Relaxed structures: I-42d AgAlTe2(101) on P42/mnm MgF2(100)

2 cells of AgAlTe2(101) on 6 of MgF2(100), with [010] along [001]; the film is strained by +1.2% and −4.5% in the plane and +2.2% along its normal. The learned potential PET-MAD placed the film on the substrate, for up to three pairs of terminations. DFT then relaxed up to 6 Å on each side of the interface, with the rest of the substrate held and the rest of the film rigid, and the same atoms of each slab alone.

The interface (16 Ag, 16 Al, 96 F, 48 Mg and 32 Te atoms), relaxed in r2SCAN+rVV10:
208
Lattice="6.0533 0 0 0 13.759 0 0 0 56" pbc="T T F"
F 3.026 1.638 7.413
F 6.052 1.638 7.413
F 3.026 6.224 7.413
F 6.052 6.224 7.413
F 3.026 10.811 7.413
F 6.052 10.811 7.413
Mg 1.513 2.237 8.395
Mg 4.539 2.237 8.395
Mg 1.513 6.823 8.395
Mg 4.539 6.823 8.395
Mg 1.513 11.409 8.395
Mg 4.539 11.409 8.395
F 0 3.308 9.242
F 3.026 3.308 9.242
F 0 7.894 9.242
F 3.026 7.894 9.242
F 0 12.48 9.242
F 3.026 12.48 9.242
F 1.513 0.953 9.855
F 4.539 0.953 9.855
F 1.513 5.539 9.855
F 4.539 5.539 9.855
F 1.513 10.125 9.855
F 4.539 10.125 9.855
Mg 3.026 0.003 10.733
Mg 6.052 0.003 10.733
Mg 3.026 4.589 10.733
Mg 6.052 4.589 10.733
Mg 3.026 9.176 10.733
Mg 6.052 9.176 10.733
F 1.513 3.659 11.621
F 4.54 3.659 11.621
F 1.513 8.246 11.621
F 4.54 8.246 11.621
F 1.513 12.832 11.621
F 4.54 12.832 11.621
F 0 1.375 12.142
F 3.027 1.375 12.142
F 0 5.961 12.142
F 3.027 5.961 12.142
F 0 10.547 12.142
F 3.027 10.547 12.142
Mg 1.513 2.293 13.043
Mg 4.54 2.293 13.043
Mg 1.513 6.88 13.043
Mg 4.54 6.88 13.043
Mg 1.513 11.466 13.043
Mg 4.54 11.466 13.043
F 0 3.198 13.948
F 3.027 3.198 13.948
F 0 7.784 13.948
F 3.027 7.784 13.948
F 0 12.371 13.948
F 3.027 12.371 13.948
F 1.513 0.905 14.431
F 4.54 0.905 14.431
F 1.513 5.491 14.431
F 4.54 5.491 14.431
F 1.513 10.078 14.431
F 4.54 10.078 14.431
Mg 0 0 15.336
Mg 3.027 0 15.336
Mg 0 4.586 15.336
Mg 3.027 4.586 15.336
Mg 0 9.173 15.336
Mg 3.027 9.173 15.336
F 1.513 3.681 16.241
F 4.54 3.681 16.241
F 1.513 8.268 16.241
F 4.54 8.268 16.241
F 1.513 12.854 16.241
F 4.54 12.854 16.241
F 0 1.388 16.724
F 3.027 1.388 16.724
F 0 5.975 16.724
F 3.027 5.975 16.724
F 0 10.561 16.724
F 3.027 10.561 16.724
Mg 1.513 2.293 17.629
Mg 4.54 2.293 17.629
Mg 1.513 6.88 17.629
Mg 4.54 6.88 17.629
Mg 1.513 11.466 17.629
Mg 4.54 11.466 17.629
F 0 3.198 18.534
F 3.027 3.198 18.534
F 0 7.784 18.534
F 3.027 7.784 18.534
F 0 12.371 18.534
F 3.027 12.371 18.534
F 1.513 0.905 19.017
F 4.54 0.905 19.017
F 1.513 5.491 19.017
F 4.54 5.491 19.017
F 1.513 10.078 19.017
F 4.54 10.078 19.017
Mg 0 0 19.922
Mg 3.027 0 19.922
Mg 0 4.586 19.922
Mg 3.027 4.586 19.922
Mg 0 9.173 19.922
Mg 3.027 9.173 19.922
F 1.508 3.649 20.758
F 4.543 3.634 20.763
F 1.513 8.254 20.838
F 1.514 12.826 20.829
F 4.527 12.817 20.786
F 4.553 8.265 20.853
F 3.013 1.333 21.34
F 6.026 1.324 21.36
F 0.021 5.968 21.37
F 3.056 5.971 21.353
F 0.009 10.543 21.369
F 3.002 10.525 21.397
Mg 1.499 2.324 22.189
Mg 4.519 2.28 22.222
Mg 4.532 11.496 22.215
Mg 1.543 6.88 22.269
Mg 4.578 6.881 22.289
Mg 1.474 11.5 22.298
F 3.029 3.288 22.928
F 6.029 3.273 22.966
F 3.059 7.865 23.13
F 5.974 12.509 23.082
F 0.061 7.852 23.224
F 3.023 12.389 23.154
F 1.459 1.031 23.652
F 1.579 5.578 23.725
F 4.662 10.231 23.718
F 4.369 0.911 23.773
F 4.543 5.598 23.754
F 1.564 10.161 23.819
Mg 5.986 0.17 24.545
Mg 3.057 4.418 24.501
Mg 0.05 4.464 24.542
Mg 3.182 9.22 24.482
Mg 2.789 13.712 24.57
Mg 0.081 9.178 24.695
F 1.564 3.471 25.15
F 4.578 3.543 25.183
F 1.246 12.814 25.266
F 4.576 8.594 25.585
F 1.846 8.465 25.706
F 5.981 1.367 26.11
Te 0.498 5.907 27.04
Te 3.892 12.87 26.992
Al 1.702 8.094 27.545
Al 5.127 1.341 27.626
Te 0.484 10.362 27.883
Te 3.5 3.329 28.052
Al 2.01 12.308 28.793
Al 4.879 5.338 28.921
Te 3.517 7.564 29.341
Te 0.621 0.623 29.564
Ag 5.15 9.654 30.194
Ag 2.046 2.887 30.318
Te 3.392 11.675 30.942
Te 0.341 4.921 31.013
Ag 2.071 7.02 31.635
Ag 4.987 0.046 31.687
Te 3.499 2.223 32.539
Te 0.472 9.102 32.539
Al 5.031 4.256 33.12
Al 2.004 11.136 33.12
Te 3.608 6.332 33.844
Te 0.582 13.212 33.844
Al 2.001 1.529 34.573
Al 5.028 8.408 34.573
Te 0.475 3.565 35.155
Te 3.502 10.444 35.155
Ag 2.001 5.705 36.003
Ag 5.028 12.585 36.003
Te 3.407 0.947 36.712
Te 0.38 7.827 36.712
Ag 5.027 3.071 37.422
Ag 2 9.951 37.422
Te 3.499 5.212 38.271
Te 0.472 12.091 38.271
Al 2.004 0.366 38.852
Al 5.031 7.245 38.852
Te 0.582 2.442 39.576
Te 3.608 9.322 39.576
Al 2.001 4.518 40.305
Al 5.028 11.398 40.305
Te 0.475 6.554 40.887
Te 3.502 13.434 40.887
Ag 5.028 1.815 41.735
Ag 2.001 8.694 41.735
Te 3.407 3.937 42.444
Te 0.38 10.816 42.444
Ag 5.027 6.061 43.154
Ag 2 12.94 43.154
Te 0.472 1.307 44.034
Te 3.499 8.187 44.034
Al 2.011 3.338 44.577
Al 5.038 10.218 44.577
Te 0.613 5.459 45.282
Te 3.639 12.339 45.282
Al 5.098 0.616 46.151
Al 2.071 7.495 46.151
Te 3.654 2.816 46.56
Te 0.627 9.695 46.56
Ag 4.648 5.439 47.107
Ag 1.621 12.319 47.107
Ag 1.722 1.455 47.714
Ag 4.748 8.334 47.714
Te 2.799 6.802 48.542
Te 5.826 13.682 48.542

The strained slab of I-42d AgAlTe2(101) alone (16 Ag, 16 Al and 32 Te atoms), relaxed in r2SCAN+rVV10:
64
Lattice="6.0533 0 0 0 13.759 0 0 0 35.84" pbc="T T F"
Te 0.505 6.194 7.087
Te 3.532 13.073 7.087
Te 3.52 3.525 8.016
Te 0.493 10.405 8.016
Al 4.586 1.218 8.369
Al 1.559 8.098 8.369
Al 5.009 5.444 9.015
Al 1.982 12.323 9.015
Te 0.584 0.69 9.807
Te 3.61 7.569 9.807
Ag 2.218 2.888 10.355
Ag 5.245 9.768 10.355
Te 0.352 4.822 11.166
Te 3.379 11.702 11.166
Ag 4.962 0.072 11.912
Ag 1.935 6.951 11.911
Te 3.493 2.262 12.751
Te 0.467 9.142 12.751
Al 5.026 4.296 13.333
Al 1.999 11.175 13.333
Te 3.603 6.372 14.057
Te 0.577 13.252 14.057
Al 1.996 1.569 14.785
Al 5.022 8.448 14.785
Te 0.47 3.605 15.368
Te 3.496 10.484 15.368
Ag 1.996 5.745 16.215
Ag 5.023 12.624 16.215
Te 3.402 0.987 16.924
Te 0.375 7.866 16.924
Ag 5.022 3.111 17.635
Ag 1.995 9.991 17.635
Te 3.493 5.252 18.484
Te 0.467 12.131 18.484
Al 1.999 0.406 19.065
Al 5.026 7.285 19.065
Te 0.577 2.482 19.789
Te 3.603 9.361 19.789
Al 1.996 4.558 20.518
Al 5.022 11.437 20.518
Te 0.47 6.594 21.1
Te 3.496 13.473 21.1
Ag 5.023 1.855 21.948
Ag 1.996 8.734 21.948
Te 3.402 3.976 22.657
Te 0.375 10.856 22.657
Ag 5.022 6.1 23.367
Ag 1.995 12.98 23.367
Te 0.467 1.347 24.247
Te 3.494 8.227 24.247
Al 2.006 3.378 24.79
Al 5.033 10.257 24.79
Te 0.607 5.499 25.494
Te 3.634 12.379 25.494
Al 5.092 0.655 26.364
Al 2.066 7.535 26.364
Te 3.649 2.856 26.773
Te 0.622 9.735 26.773
Ag 4.642 5.479 27.32
Ag 1.616 12.359 27.32
Ag 1.716 1.494 27.926
Ag 4.743 8.374 27.926
Te 2.794 6.842 28.755
Te 5.821 13.722 28.755

The interface (16 Ag, 16 Al, 96 F, 48 Mg and 32 Te atoms), relaxed in r2SCAN+rVV10:
208
Lattice="6.0533 0 0 0 13.759 0 0 0 56" pbc="T T F"
F 3.026 1.638 7.163
F 6.052 1.638 7.163
F 3.026 6.224 7.163
F 6.052 6.224 7.163
F 3.026 10.811 7.163
F 6.052 10.811 7.163
Mg 1.513 2.237 8.145
Mg 4.539 2.237 8.145
Mg 1.513 6.823 8.145
Mg 4.539 6.823 8.145
Mg 1.513 11.409 8.145
Mg 4.539 11.409 8.145
F 0 3.308 8.992
F 3.026 3.308 8.992
F 0 7.894 8.992
F 3.026 7.894 8.992
F 0 12.48 8.992
F 3.026 12.48 8.992
F 1.513 0.953 9.605
F 4.539 0.953 9.605
F 1.513 5.539 9.605
F 4.539 5.539 9.605
F 1.513 10.125 9.605
F 4.539 10.125 9.605
Mg 3.026 0.003 10.483
Mg 6.052 0.003 10.483
Mg 3.026 4.589 10.483
Mg 6.052 4.589 10.483
Mg 3.026 9.176 10.483
Mg 6.052 9.176 10.483
F 1.513 3.659 11.371
F 4.54 3.659 11.371
F 1.513 8.246 11.371
F 4.54 8.246 11.371
F 1.513 12.832 11.371
F 4.54 12.832 11.371
F 0 1.375 11.892
F 3.027 1.375 11.892
F 0 5.961 11.892
F 3.027 5.961 11.892
F 0 10.547 11.892
F 3.027 10.547 11.892
Mg 1.513 2.293 12.792
Mg 4.54 2.293 12.792
Mg 1.513 6.88 12.792
Mg 4.54 6.88 12.792
Mg 1.513 11.466 12.792
Mg 4.54 11.466 12.792
F 0 3.198 13.697
F 3.027 3.198 13.697
F 0 7.784 13.697
F 3.027 7.784 13.697
F 0 12.371 13.697
F 3.027 12.371 13.697
F 1.513 0.905 14.181
F 4.54 0.905 14.181
F 1.513 5.491 14.181
F 4.54 5.491 14.181
F 1.513 10.078 14.181
F 4.54 10.078 14.181
Mg 0 0 15.086
Mg 3.027 0 15.086
Mg 0 4.586 15.086
Mg 3.027 4.586 15.086
Mg 0 9.173 15.086
Mg 3.027 9.173 15.086
F 1.513 3.681 15.991
F 4.54 3.681 15.991
F 1.513 8.268 15.991
F 4.54 8.268 15.991
F 1.513 12.854 15.991
F 4.54 12.854 15.991
F 0 1.388 16.474
F 3.027 1.388 16.474
F 0 5.975 16.474
F 3.027 5.975 16.474
F 0 10.561 16.474
F 3.027 10.561 16.474
Mg 1.513 2.293 17.379
Mg 4.54 2.293 17.379
Mg 1.513 6.88 17.379
Mg 4.54 6.88 17.379
Mg 1.513 11.466 17.379
Mg 4.54 11.466 17.379
F 0 3.198 18.284
F 3.027 3.198 18.284
F 0 7.784 18.284
F 3.027 7.784 18.284
F 0 12.371 18.284
F 3.027 12.371 18.284
F 1.513 0.905 18.767
F 4.54 0.905 18.767
F 1.513 5.491 18.767
F 4.54 5.491 18.767
F 1.513 10.078 18.767
F 4.54 10.078 18.767
Mg 0 0 19.672
Mg 3.027 0 19.672
Mg 0 4.586 19.672
Mg 3.027 4.586 19.672
Mg 0 9.173 19.672
Mg 3.027 9.173 19.672
F 4.535 12.843 20.501
F 1.518 12.851 20.518
F 1.511 3.656 20.596
F 4.542 3.658 20.601
F 1.513 8.254 20.608
F 4.54 8.258 20.608
F 0.008 10.568 21.009
F 3.015 10.568 21.017
F 3.028 1.348 21.142
F 3.026 5.961 21.133
F 6.053 5.965 21.133
F 6.051 1.345 21.151
Mg 1.515 11.499 21.903
Mg 4.535 11.485 21.873
Mg 4.54 6.889 22.05
Mg 1.511 2.273 22.05
Mg 4.542 2.274 22.061
Mg 1.511 6.888 22.055
F 3.042 12.441 22.748
F 6.035 12.46 22.669
F 0.006 3.228 22.945
F 3.021 3.218 22.911
F 3.028 7.824 22.965
F 6.049 7.82 22.985
F 1.497 10.181 23.309
F 4.547 10.169 23.269
F 1.519 5.575 23.536
F 4.535 5.58 23.537
F 1.517 0.965 23.575
F 4.531 0.96 23.578
Mg 0.005 13.57 24.221
Mg 3.019 9.303 24.259
Mg 6.049 9.294 24.305
Mg 3.036 4.497 24.363
Mg 6.049 4.54 24.428
Mg 3.017 13.538 24.367
F 1.451 12.579 24.958
F 4.606 12.674 25.079
F 4.528 3.835 25.333
F 1.534 3.911 25.387
F 1.534 8.856 25.363
F 4.505 9.025 25.388
Te 5.684 6.902 27.154
Te 2.655 0.717 27.257
Ag 4.622 12.728 27.734
Ag 1.568 5.276 27.753
Ag 1.528 8.48 28.292
Ag 4.757 1.798 28.532
Te 0.396 11.159 28.889
Te 3.506 4.238 29.161
Al 1.928 13.264 29.459
Al 4.915 6.41 29.56
Te 3.436 8.484 30.281
Te 0.525 1.521 30.454
Al 4.913 10.56 30.99
Al 1.843 3.698 31.085
Te 0.315 5.733 31.64
Te 3.352 12.573 31.57
Ag 4.867 0.963 32.478
Ag 1.84 7.842 32.478
Te 3.246 3.084 33.187
Te 0.219 9.964 33.187
Ag 4.866 5.209 33.897
Ag 1.839 12.088 33.897
Te 0.311 0.469 34.746
Te 3.338 7.349 34.746
Al 1.843 2.503 35.327
Al 4.87 9.383 35.327
Te 0.421 4.579 36.051
Te 3.448 11.459 36.051
Al 1.84 6.655 36.78
Al 4.867 13.535 36.78
Te 3.341 1.812 37.362
Te 0.314 8.691 37.362
Ag 4.867 3.952 38.21
Ag 1.84 10.832 38.21
Te 3.246 6.074 38.919
Te 0.219 12.953 38.919
Ag 1.839 1.318 39.629
Ag 4.866 8.198 39.629
Te 0.311 3.459 40.478
Te 3.338 10.338 40.478
Al 1.843 5.492 41.06
Al 4.87 12.372 41.06
Te 3.448 0.689 41.784
Te 0.421 7.568 41.784
Al 4.867 2.765 42.512
Al 1.84 9.644 42.512
Te 3.341 4.801 43.095
Te 0.314 11.681 43.095
Ag 1.772 0.114 43.923
Ag 4.799 6.993 43.923
Te 0.19 2.242 44.675
Te 3.216 9.122 44.675
Ag 2.042 4.189 45.477
Ag 5.068 11.068 45.477
Te 0.414 6.389 46.047
Te 3.441 13.269 46.047
Al 4.845 1.635 46.836
Al 1.819 8.514 46.836
Al 4.422 5.853 47.492
Al 1.395 12.732 47.492
Te 3.347 3.55 47.836
Te 0.32 10.43 47.836
Te 0.36 0.9 48.76
Te 3.386 7.779 48.76

The strained slab of I-42d AgAlTe2(101) alone (16 Ag, 16 Al and 32 Te atoms), relaxed in r2SCAN+rVV10:
64
Lattice="6.0533 0 0 0 13.759 0 0 0 35.84" pbc="T T F"
Te 2.635 0.251 7.083
Te 5.663 7.131 7.085
Ag 1.56 5.6 7.915
Ag 4.585 12.48 7.914
Ag 4.482 1.611 8.525
Ag 1.456 8.491 8.523
Te 3.488 4.238 9.072
Te 0.46 11.118 9.07
Al 4.935 6.44 9.476
Al 1.908 13.318 9.476
Te 0.45 1.596 10.349
Te 3.476 8.476 10.348
Al 1.841 3.72 11.052
Al 4.868 10.6 11.051
Te 0.305 5.753 11.595
Te 3.332 12.633 11.595
Ag 4.857 1 12.474
Ag 1.831 7.88 12.474
Te 3.236 3.122 13.183
Te 0.21 10.001 13.183
Ag 4.856 5.246 13.894
Ag 1.829 12.125 13.894
Te 0.301 0.507 14.743
Te 3.328 7.386 14.743
Al 1.833 2.54 15.324
Al 4.86 9.42 15.324
Te 0.411 4.616 16.048
Te 3.438 11.496 16.048
Al 1.83 6.692 16.777
Al 4.857 13.572 16.777
Te 3.331 1.849 17.359
Te 0.304 8.729 17.359
Ag 4.857 3.989 18.207
Ag 1.831 10.869 18.207
Te 3.236 6.111 18.916
Te 0.21 12.99 18.916
Ag 1.829 1.355 19.626
Ag 4.856 8.235 19.626
Te 0.301 3.496 20.475
Te 3.328 10.375 20.475
Al 1.833 5.529 21.056
Al 4.86 12.409 21.056
Te 3.438 0.726 21.78
Te 0.411 7.606 21.78
Al 4.857 2.802 22.509
Al 1.83 9.682 22.509
Te 3.331 4.838 23.091
Te 0.304 11.718 23.091
Ag 1.763 0.151 23.92
Ag 4.789 7.03 23.92
Te 0.18 2.279 24.672
Te 3.207 9.159 24.672
Ag 2.032 4.226 25.474
Ag 5.059 11.105 25.474
Te 0.405 6.427 26.044
Te 3.431 13.306 26.044
Al 4.836 1.672 26.833
Al 1.809 8.551 26.833
Al 4.412 5.89 27.489
Al 1.385 12.769 27.489
Te 3.337 3.587 27.833
Te 0.31 10.467 27.833
Te 0.35 0.937 28.757
Te 3.377 7.816 28.757
